Relaxed structures: P21/m MoTe2(001) on Fm-3m CoSi2(110)

7 cells of MoTe2(001) on 8 of CoSi2(110), with [110] along [1-10]; the film is strained by +4.8% and −1.9% in the plane and −1.2% along its normal. The learned potential PET-MAD placed the film on the substrate, for up to three pairs of terminations. DFT then relaxed up to 6 Å on each side of the interface, with the rest of the substrate held and the rest of the film rigid, and the same atoms of each slab alone.

The interface (56 Co, 28 Mo, 112 Si and 56 Te atoms), relaxed in r2SCAN+rVV10:
252
Lattice="-7.5065 0 0 -3.7533 -21.2317 0 0 0 38.4" pbc="T T F"
Co -7.511 -21.229 7.025
Co -3.758 -21.229 7.025
Co -7.511 -15.921 7.025
Co -3.758 -15.921 7.025
Co -7.511 -10.613 7.025
Co -3.758 -10.613 7.025
Co -7.511 -5.305 7.025
Co -3.758 -5.305 7.025
Si -9.386 -19.953 7.094
Si -5.633 -19.953 7.094
Si -9.386 -17.2 7.089
Si -5.633 -17.2 7.089
Si -9.386 -14.645 7.094
Si -5.633 -14.645 7.094
Si -9.386 -11.892 7.089
Si -5.633 -11.892 7.089
Si -5.633 -9.337 7.094
Si -1.879 -9.337 7.094
Si -5.633 -6.584 7.089
Si -1.88 -6.584 7.089
Si -5.633 -4.029 7.094
Si -1.879 -4.029 7.094
Si -5.633 -1.276 7.089
Si -1.88 -1.276 7.089
Si -7.506 -19.91 8.868
Si -3.753 -19.91 8.868
Co -9.384 -18.575 8.894
Co -5.631 -18.575 8.894
Si -7.507 -17.239 8.868
Si -3.753 -17.239 8.868
Si -7.506 -14.602 8.868
Si -3.753 -14.602 8.868
Co -9.384 -13.267 8.894
Co -5.631 -13.267 8.894
Si -7.507 -11.931 8.868
Si -3.753 -11.931 8.868
Si -7.506 -9.294 8.868
Si -3.753 -9.294 8.868
Co -5.631 -7.959 8.894
Co -1.877 -7.959 8.894
Si -7.507 -6.623 8.868
Si -3.753 -6.623 8.868
Si -7.506 -3.986 8.868
Si -3.753 -3.986 8.868
Co -5.631 -2.651 8.894
Co -1.877 -2.651 8.894
Si -7.507 -1.315 8.868
Si -3.753 -1.315 8.868
Co -7.508 -15.923 10.736
Co -3.755 -15.923 10.736
Co -7.508 -10.615 10.736
Co -3.755 -10.615 10.736
Co -7.509 -5.307 10.736
Co -3.755 -5.307 10.736
Co -3.755 0.001 10.736
Co -0.002 0.001 10.736
Si -9.384 -19.905 10.768
Si -5.63 -19.905 10.768
Si -9.383 -17.245 10.77
Si -5.63 -17.245 10.77
Si -9.384 -14.597 10.768
Si -5.63 -14.597 10.768
Si -9.383 -11.937 10.77
Si -5.63 -11.937 10.77
Si -5.63 -9.289 10.768
Si -1.877 -9.289 10.768
Si -5.63 -6.629 10.77
Si -1.877 -6.629 10.77
Si -5.63 -3.981 10.768
Si -1.877 -3.981 10.768
Si -5.63 -1.321 10.77
Si -1.877 -1.321 10.77
Si -7.507 -19.905 12.619
Si -3.753 -19.905 12.619
Co -9.383 -18.578 12.619
Co -5.63 -18.578 12.619
Si -7.507 -17.251 12.619
Si -3.753 -17.251 12.619
Si -7.507 -14.597 12.619
Si -3.753 -14.597 12.619
Co -9.383 -13.27 12.619
Co -5.63 -13.27 12.619
Si -7.507 -11.943 12.619
Si -3.753 -11.943 12.619
Si -7.506 -9.289 12.619
Si -3.753 -9.289 12.619
Co -5.63 -7.962 12.619
Co -1.877 -7.962 12.619
Si -7.507 -6.635 12.619
Si -3.753 -6.635 12.619
Si -7.506 -3.981 12.619
Si -3.753 -3.981 12.619
Co -5.63 -2.654 12.619
Co -1.877 -2.654 12.619
Si -7.507 -1.327 12.619
Si -3.753 -1.327 12.619
Si -5.623 -9.395 14.404
Si -1.868 -9.392 14.41
Si -5.64 -6.518 14.401
Si -1.887 -6.535 14.412
Si -9.394 -19.899 14.517
Si -5.641 -19.897 14.513
Si -9.37 -17.259 14.52
Si -5.614 -17.261 14.516
Co -7.493 -15.916 14.518
Co -3.738 -15.915 14.533
Si -9.368 -14.581 14.517
Si -5.613 -14.585 14.522
Si -9.367 -11.972 14.495
Si -5.614 -11.977 14.503
Co -7.493 -10.662 14.489
Co -3.743 -10.658 14.475
Co -7.523 -5.258 14.489
Co -3.762 -5.261 14.468
Si -5.647 -3.946 14.501
Si -1.894 -3.942 14.511
Si -5.644 -1.34 14.519
Si -1.892 -1.341 14.532
Co -3.765 -0.008 14.536
Co -0.013 -0.01 14.521
Co -5.647 -7.957 16.122
Co -1.871 -7.973 16.147
Si -7.484 -9.299 16.308
Si -3.739 -9.273 16.276
Si -3.77 -6.66 16.256
Si -7.547 -6.632 16.292
Si -7.526 -19.948 16.432
Si -3.747 -19.945 16.406
Si -7.498 -17.222 16.396
Si -3.725 -17.209 16.423
Si -7.459 -14.587 16.382
Si -3.703 -14.596 16.407
Co -9.335 -13.213 16.436
Si -7.437 -11.878 16.425
Si -3.731 -11.875 16.396
Si -7.579 -4.04 16.43
Si -3.777 -4.034 16.383
Co -5.679 -2.697 16.437
Si -7.55 -1.337 16.394
Si -3.799 -1.326 16.415
Co -9.38 -18.581 16.458
Co -5.621 -18.581 16.45
Co -5.576 -13.227 16.453
Co -1.927 -2.696 16.474
Si -5.57 -9.173 18.035
Si -5.758 -6.76 18.037
Si -9.333 -14.607 18.136
Si -9.332 -11.703 18.074
Si -1.775 -9.15 18.085
Si -1.949 -6.729 18.06
Si -5.687 -4.197 18.086
Si -5.674 -20.003 18.154
Si -9.41 -19.95 18.246
Si -9.346 -17.192 18.21
Si -5.559 -17.153 18.154
Si -5.544 -14.595 18.17
Si -5.533 -11.801 18.244
Co -3.679 -10.425 18.241
Co -3.84 -5.482 18.182
Si -5.662 -1.31 18.151
Si -1.958 -1.323 18.181
Co -7.445 -15.886 18.303
Co -7.407 -10.444 18.333
Co -7.615 -5.48 18.294
Si -1.971 -4.123 18.295
Co -0.044 -0.053 18.327
Co -3.681 -15.865 18.444
Co -3.809 -0.058 18.44
Te -8.76 -12.773 20.503
Te -4.271 -6.329 20.452
Te -3.165 -9.755 20.638
Te -6.035 -3.342 20.604
Te -5.597 -18.636 20.653
Te -7.285 -15.738 20.702
Te -0.197 -0.353 20.723
Te -6.799 -9.635 20.851
Te -8.069 -6.392 20.909
Te -3.469 -15.689 21.061
Te -5.027 -12.706 21.086
Te -2.247 -3.369 21.129
Te -3.89 -0.324 21.076
Te -9.301 -18.656 21.192
Mo -4.489 -8.174 22.332
Mo -2.679 -11.699 22.438
Mo -8.905 -8.823 22.412
Mo -5.835 -5.343 22.375
Mo -8.715 -14.547 22.544
Mo -7.259 -11.868 22.519
Mo -2.751 -5.822 22.504
Mo -7.549 -2.28 22.532
Mo -5.461 -20.452 22.591
Mo -7.074 -17.561 22.596
Mo -5.699 -14.888 22.636
Mo -4.578 -2.481 22.611
Mo -9.903 -20.885 22.716
Mo -4.055 -17.886 22.678
Te -4.957 -10.589 23.783
Te -6.659 -7.618 23.836
Te -8.114 -4.625 23.947
Te -3.464 -13.731 24.035
Te -2.3 -1.525 24.039
Te -7.698 -19.774 24.111
Te -9.34 -16.73 24.073
Te -8.725 -10.629 24.413
Te -2.857 -7.661 24.402
Te -4.274 -4.541 24.393
Te -7.125 -13.65 24.549
Te -5.504 -16.708 24.617
Te -6.031 -1.548 24.636
Te -3.865 -19.733 24.652
Te -6.183 -20.905 27.469
Te -7.791 -17.872 27.469
Te -9.4 -14.839 27.469
Te -3.502 -11.805 27.469
Te -5.11 -8.772 27.469
Te -6.719 -5.739 27.469
Te -0.821 -2.706 27.469
Te -9.96 -20.91 28.082
Te -4.062 -17.877 28.082
Te -5.671 -14.844 28.082
Te -7.279 -11.811 28.082
Te -8.888 -8.778 28.082
Te -2.99 -5.745 28.082
Te -4.598 -2.712 28.082
Mo -6.349 -19.051 29.407
Mo -7.957 -16.018 29.407
Mo -9.566 -12.985 29.407
Mo -3.668 -9.952 29.407
Mo -5.276 -6.919 29.407
Mo -6.885 -3.886 29.407
Mo -0.987 -0.853 29.407
Mo -9.298 -18.626 29.577
Mo -3.4 -15.593 29.577
Mo -5.008 -12.56 29.577
Mo -6.617 -9.527 29.577
Mo -8.225 -6.494 29.577
Mo -2.327 -3.46 29.577
Mo -3.936 -0.427 29.577
Te -4.079 -19.801 30.939
Te -5.687 -16.768 30.939
Te -7.296 -13.735 30.939
Te -8.904 -10.702 30.939
Te -3.006 -7.669 30.939
Te -4.615 -4.636 30.939
Te -6.223 -1.602 30.939
Te -7.847 -19.798 31.514
Te -9.455 -16.765 31.514
Te -3.557 -13.732 31.514
Te -5.166 -10.699 31.514
Te -6.774 -7.666 31.514
Te -0.876 -4.633 31.514
Te -2.485 -1.599 31.514

The strained slab of P21/m MoTe2(001) alone (28 Mo and 56 Te atoms), relaxed in r2SCAN+rVV10:
84
Lattice="-7.5065 0 0 -3.7533 -21.2317 0 0 0 24" pbc="T T F"
Te -5.495 -18.681 6.434
Te -7.102 -15.648 6.434
Te -8.71 -12.614 6.434
Te -2.812 -9.582 6.434
Te -4.421 -6.548 6.434
Te -6.03 -3.516 6.434
Te -0.133 -0.483 6.434
Te -9.196 -18.661 6.994
Te -3.298 -15.629 6.996
Te -4.907 -12.596 6.996
Te -6.514 -9.561 6.994
Te -8.125 -6.53 6.997
Te -2.225 -3.495 6.993
Te -3.837 -0.464 6.997
Mo -5.308 -20.533 8.38
Mo -6.915 -17.499 8.38
Mo -8.523 -14.466 8.38
Mo -2.625 -11.434 8.38
Mo -4.232 -8.4 8.38
Mo -5.843 -5.368 8.38
Mo -7.451 -2.334 8.38
Mo -9.863 -20.923 8.522
Mo -3.963 -17.893 8.522
Mo -5.572 -14.859 8.522
Mo -7.18 -11.825 8.522
Mo -8.787 -8.795 8.522
Mo -2.892 -5.757 8.522
Mo -4.498 -2.729 8.522
Te -7.586 -19.761 9.876
Te -9.194 -16.728 9.876
Te -3.295 -13.695 9.877
Te -4.903 -10.661 9.876
Te -6.511 -7.63 9.877
Te -8.121 -4.596 9.877
Te -2.223 -1.563 9.877
Te -3.771 -19.738 10.467
Te -5.377 -16.705 10.466
Te -6.985 -13.67 10.465
Te -8.595 -10.639 10.467
Te -2.694 -7.604 10.464
Te -4.307 -4.573 10.467
Te -5.912 -1.538 10.464
Te -6.128 -20.949 13.387
Te -7.736 -17.916 13.387
Te -9.345 -14.883 13.387
Te -3.447 -11.85 13.387
Te -5.055 -8.817 13.387
Te -6.664 -5.784 13.387
Te -0.766 -2.751 13.387
Te -9.905 -20.955 13.999
Te -4.007 -17.922 13.999
Te -5.616 -14.889 13.999
Te -7.224 -11.855 13.999
Te -8.833 -8.822 13.999
Te -2.935 -5.789 13.999
Te -4.543 -2.756 13.999
Mo -6.294 -19.096 15.324
Mo -7.902 -16.063 15.324
Mo -9.511 -13.03 15.324
Mo -3.613 -9.996 15.324
Mo -5.221 -6.963 15.324
Mo -6.83 -3.93 15.324
Mo -0.932 -0.897 15.324
Mo -9.243 -18.671 15.494
Mo -3.345 -15.637 15.494
Mo -4.953 -12.604 15.494
Mo -6.562 -9.571 15.494
Mo -8.17 -6.538 15.494
Mo -2.272 -3.505 15.494
Mo -3.881 -0.472 15.494
Te -4.024 -19.846 16.856
Te -5.632 -16.813 16.856
Te -7.241 -13.78 16.856
Te -8.849 -10.746 16.856
Te -2.951 -7.713 16.856
Te -4.56 -4.68 16.856
Te -6.169 -1.647 16.856
Te -7.792 -19.843 17.431
Te -9.4 -16.81 17.431
Te -3.502 -13.777 17.431
Te -5.111 -10.743 17.431
Te -6.719 -7.71 17.431
Te -8.328 -4.677 17.431
Te -2.43 -1.644 17.431

The interface (56 Co, 28 Mo, 112 Si and 56 Te atoms), relaxed in r2SCAN+rVV10:
252
Lattice="-7.5065 0 0 -3.7533 -21.2317 0 0 0 38.4" pbc="T T F"
Co -7.511 -21.229 7.009
Co -3.758 -21.229 7.009
Co -7.511 -15.921 7.009
Co -3.758 -15.921 7.009
Co -7.511 -10.613 7.009
Co -3.758 -10.613 7.009
Co -7.511 -5.305 7.009
Co -3.758 -5.305 7.009
Si -9.386 -19.953 7.078
Si -5.633 -19.953 7.078
Si -9.386 -17.2 7.073
Si -5.633 -17.2 7.073
Si -9.386 -14.645 7.078
Si -5.633 -14.645 7.078
Si -9.386 -11.892 7.073
Si -5.633 -11.892 7.073
Si -5.633 -9.337 7.078
Si -1.879 -9.337 7.078
Si -5.633 -6.584 7.073
Si -1.88 -6.584 7.073
Si -5.633 -4.029 7.078
Si -1.879 -4.029 7.078
Si -5.633 -1.276 7.073
Si -1.88 -1.276 7.073
Si -7.506 -19.91 8.852
Si -3.753 -19.91 8.852
Co -9.384 -18.575 8.879
Co -5.631 -18.575 8.879
Si -7.507 -17.239 8.852
Si -3.753 -17.239 8.852
Si -7.506 -14.602 8.852
Si -3.753 -14.602 8.852
Co -9.384 -13.267 8.879
Co -5.631 -13.267 8.879
Si -7.507 -11.931 8.852
Si -3.753 -11.931 8.852
Si -7.506 -9.294 8.852
Si -3.753 -9.294 8.852
Co -5.631 -7.959 8.879
Co -1.877 -7.959 8.879
Si -7.507 -6.623 8.852
Si -3.753 -6.623 8.852
Si -7.506 -3.986 8.852
Si -3.753 -3.986 8.852
Co -5.631 -2.651 8.879
Co -1.877 -2.651 8.879
Si -7.507 -1.315 8.852
Si -3.753 -1.315 8.852
Co -7.508 -15.923 10.72
Co -3.755 -15.923 10.72
Co -7.508 -10.615 10.72
Co -3.755 -10.615 10.72
Co -7.509 -5.307 10.72
Co -3.755 -5.307 10.72
Co -3.755 0.001 10.72
Co -0.002 0.001 10.72
Si -9.384 -19.905 10.752
Si -5.63 -19.905 10.752
Si -9.383 -17.245 10.754
Si -5.63 -17.245 10.754
Si -9.384 -14.597 10.752
Si -5.63 -14.597 10.752
Si -9.383 -11.937 10.754
Si -5.63 -11.937 10.754
Si -5.63 -9.289 10.752
Si -1.877 -9.289 10.752
Si -5.63 -6.629 10.754
Si -1.877 -6.629 10.754
Si -5.63 -3.981 10.752
Si -1.877 -3.981 10.752
Si -5.63 -1.321 10.754
Si -1.877 -1.321 10.754
Si -7.507 -19.905 12.603
Si -3.753 -19.905 12.603
Co -9.383 -18.578 12.603
Co -5.63 -18.578 12.603
Si -7.507 -17.251 12.603
Si -3.753 -17.251 12.603
Si -7.507 -14.597 12.603
Si -3.753 -14.597 12.603
Co -9.383 -13.27 12.603
Co -5.63 -13.27 12.603
Si -7.507 -11.943 12.603
Si -3.753 -11.943 12.603
Si -7.506 -9.289 12.603
Si -3.753 -9.289 12.603
Co -5.63 -7.962 12.603
Co -1.877 -7.962 12.603
Si -7.507 -6.635 12.603
Si -3.753 -6.635 12.603
Si -7.506 -3.981 12.603
Si -3.753 -3.981 12.603
Co -5.63 -2.654 12.603
Co -1.877 -2.654 12.603
Si -7.507 -1.327 12.603
Si -3.753 -1.327 12.603
Si -9.373 -14.713 14.386
Si -5.619 -14.695 14.396
Si -9.389 -11.838 14.389
Si -5.638 -11.84 14.394
Co -11.25 -21.224 14.522
Co -7.496 -21.222 14.507
Si -9.372 -19.892 14.503
Si -5.617 -19.891 14.513
Si -9.367 -17.286 14.485
Si -5.613 -17.29 14.494
Co -7.49 -15.973 14.473
Co -3.744 -15.971 14.454
Co -7.519 -10.57 14.474
Co -3.761 -10.574 14.458
Si -5.645 -9.259 14.479
Si -1.892 -9.253 14.488
Si -5.646 -6.65 14.501
Si -1.893 -6.647 14.508
Co -7.521 -5.314 14.504
Co -3.769 -5.315 14.52
Si -5.644 -3.97 14.506
Si -1.893 -3.969 14.502
Si -5.621 -1.334 14.503
Si -1.868 -1.336 14.499
Co -9.363 -13.276 16.108
Co -5.634 -13.259 16.133
Si -3.734 -14.572 16.242
Si -7.464 -14.601 16.277
Si -3.764 -11.961 16.256
Si -7.527 -11.932 16.292
Si -7.468 -19.896 16.379
Si -3.715 -19.907 16.4
Co -9.339 -18.534 16.423
Si -7.437 -17.193 16.409
Si -3.731 -17.198 16.367
Si -7.575 -9.353 16.409
Si -3.772 -9.356 16.376
Co -5.677 -8.017 16.42
Co -1.929 -8.003 16.442
Si -7.554 -6.644 16.369
Si -3.801 -6.635 16.394
Si -7.518 -4.01 16.384
Si -3.784 -4.021 16.411
Co -5.638 -2.649 16.449
Co -1.889 -2.647 16.439
Si -7.492 -1.282 16.419
Si -3.765 -1.285 16.394
Co -5.584 -18.538 16.458
Si -9.254 -14.472 18.023
Si -5.557 -14.5 18.045
Si -9.437 -12.06 18.019
Si -5.676 -9.533 18.049
Si -9.363 -19.924 18.131
Si -9.323 -17.032 18.069
Si -5.728 -12.082 18.068
Si -5.68 -6.622 18.12
Si -1.949 -4.077 18.142
Si -1.841 -1.226 18.143
Si -5.561 -19.909 18.167
Co -3.667 -15.751 18.172
Co -3.821 -10.808 18.219
Si -1.97 -9.433 18.23
Si -1.964 -6.638 18.161
Si -5.668 -4.037 18.202
Si -5.616 -1.283 18.238
Co -7.475 -21.175 18.317
Si -5.537 -17.105 18.264
Co -7.397 -15.755 18.28
Co -7.601 -10.79 18.323
Co -7.57 -5.345 18.293
Co -11.216 -21.17 18.437
Co -3.827 -5.364 18.433
Te -3.23 -14.916 20.444
Te -6.236 -8.469 20.474
Te -9.024 -17.885 20.592
Te -4.326 -11.485 20.606
Te -1.933 -2.591 20.642
Te -7.356 -20.873 20.713
Te -7.726 -5.496 20.693
Te -8.194 -11.596 20.835
Te -6.934 -14.86 20.907
Te -11.156 -20.893 21.081
Te -5.315 -17.874 21.111
Te -2.457 -8.518 21.067
Te -4.034 -5.542 21.055
Te -5.725 -2.579 21.192
Mo -3.012 -13.06 22.301
Mo -9.174 -15.906 22.376
Mo -6.068 -12.471 22.379
Mo -4.816 -9.544 22.408
Mo -7.518 -18.931 22.517
Mo -4.712 -15.495 22.515
Mo -7.724 -9.356 22.511
Mo -6.295 -6.719 22.519
Mo -10.523 -18.654 22.616
Mo -1.803 -6.334 22.638
Mo -7.969 -3.669 22.581
Mo -2.087 -0.769 22.576
Mo -3.454 -3.349 22.688
Mo -5.148 -0.337 22.714
Te -8.342 -13.616 23.816
Te -2.526 -10.647 23.76
Te -5.269 -19.697 24.031
Te -6.917 -16.614 23.951
Te -4.046 -7.514 24.014
Te -5.698 -4.518 24.059
Te -7.359 -1.462 24.104
Te -4.622 -13.598 24.382
Te -6.256 -10.629 24.378
Te -3.196 -16.659 24.455
Te -7.873 -7.582 24.544
Te -9.037 -19.661 24.615
Te -1.997 -4.516 24.627
Te -3.655 -1.482 24.648
Te -3.866 -20.904 27.509
Te -5.475 -17.871 27.509
Te -7.084 -14.838 27.509
Te -8.692 -11.805 27.509
Te -2.794 -8.772 27.509
Te -4.403 -5.739 27.509
Te -6.011 -2.706 27.509
Te -7.599 -20.901 28.117
Te -9.207 -17.868 28.117
Te -3.309 -14.835 28.117
Te -4.918 -11.801 28.117
Te -6.527 -8.768 28.117
Te -8.135 -5.735 28.117
Te -2.237 -2.702 28.117
Mo -5.306 -19.728 29.448
Mo -6.915 -16.695 29.448
Mo -8.523 -13.661 29.448
Mo -2.625 -10.628 29.448
Mo -4.234 -7.595 29.448
Mo -5.842 -4.562 29.448
Mo -7.451 -1.529 29.448
Mo -9.865 -20.151 29.621
Mo -3.967 -17.118 29.621
Mo -5.575 -14.085 29.621
Mo -7.184 -11.052 29.621
Mo -8.792 -8.019 29.621
Mo -2.894 -4.986 29.621
Mo -4.503 -1.953 29.621
Te -7.581 -18.984 30.979
Te -9.189 -15.95 30.979
Te -3.291 -12.917 30.979
Te -4.9 -9.884 30.979
Te -6.508 -6.851 30.979
Te -8.117 -3.818 30.979
Te -2.219 -0.785 30.979
Te -3.811 -18.976 31.56
Te -5.42 -15.943 31.56
Te -7.028 -12.91 31.56
Te -8.637 -9.877 31.56
Te -2.739 -6.844 31.56
Te -4.347 -3.811 31.56
Te -5.956 -0.778 31.56

The strained slab of P21/m MoTe2(001) alone (28 Mo and 56 Te atoms), relaxed in r2SCAN+rVV10:
84
Lattice="-7.5065 0 0 -3.7533 -21.2317 0 0 0 24" pbc="T T F"
Te -7.178 -20.675 6.414
Te -8.787 -17.642 6.414
Te -2.889 -14.609 6.414
Te -4.499 -11.575 6.414
Te -6.109 -8.541 6.414
Te -7.716 -5.508 6.414
Te -1.817 -2.476 6.414
Te -10.966 -20.684 6.984
Te -5.068 -17.651 6.983
Te -6.677 -14.618 6.984
Te -8.286 -11.584 6.983
Te -2.389 -8.55 6.985
Te -3.998 -5.517 6.983
Te -5.606 -2.485 6.983
Mo -7.358 -18.821 8.354
Mo -8.967 -15.788 8.354
Mo -3.071 -12.754 8.354
Mo -4.68 -9.72 8.354
Mo -6.289 -6.687 8.355
Mo -7.896 -3.654 8.355
Mo -1.997 -0.622 8.355
Mo -10.308 -18.421 8.517
Mo -4.409 -15.389 8.517
Mo -6.02 -12.352 8.517
Mo -7.629 -9.319 8.517
Mo -1.733 -6.283 8.517
Mo -3.339 -3.253 8.517
Mo -4.945 -0.222 8.517
Te -5.093 -19.593 9.857
Te -6.701 -16.56 9.857
Te -8.311 -13.527 9.856
Te -2.414 -10.494 9.857
Te -4.023 -7.46 9.857
Te -5.631 -4.428 9.857
Te -7.238 -1.394 9.858
Te -8.87 -19.596 10.454
Te -2.971 -16.563 10.454
Te -4.582 -13.53 10.453
Te -6.191 -10.495 10.454
Te -7.801 -7.461 10.454
Te -1.901 -4.427 10.455
Te -3.508 -1.396 10.455
Te -3.72 -20.803 13.393
Te -5.329 -17.77 13.393
Te -6.937 -14.737 13.393
Te -8.546 -11.704 13.393
Te -2.648 -8.671 13.393
Te -4.257 -5.638 13.393
Te -5.865 -2.605 13.393
Te -7.453 -20.799 14.001
Te -9.061 -17.766 14.001
Te -3.163 -14.733 14.001
Te -4.772 -11.7 14.001
Te -6.38 -8.667 14.001
Te -7.989 -5.634 14.001
Te -2.091 -2.601 14.001
Mo -5.16 -19.626 15.331
Mo -6.769 -16.593 15.331
Mo -8.377 -13.56 15.331
Mo -2.479 -10.527 15.331
Mo -4.088 -7.494 15.331
Mo -5.696 -4.461 15.331
Mo -7.305 -1.428 15.331
Mo -9.718 -20.05 15.505
Mo -3.82 -17.017 15.505
Mo -5.429 -13.984 15.505
Mo -7.037 -10.951 15.505
Mo -8.646 -7.918 15.505
Mo -2.748 -4.885 15.505
Mo -4.357 -1.851 15.505
Te -7.434 -18.882 16.863
Te -9.043 -15.849 16.863
Te -3.145 -12.816 16.863
Te -4.753 -9.783 16.863
Te -6.362 -6.75 16.863
Te -7.971 -3.717 16.863
Te -2.072 -0.684 16.863
Te -3.665 -18.875 17.444
Te -5.274 -15.842 17.444
Te -6.882 -12.809 17.444
Te -8.491 -9.776 17.444
Te -2.593 -6.743 17.444
Te -4.201 -3.709 17.444
Te -5.81 -0.676 17.444
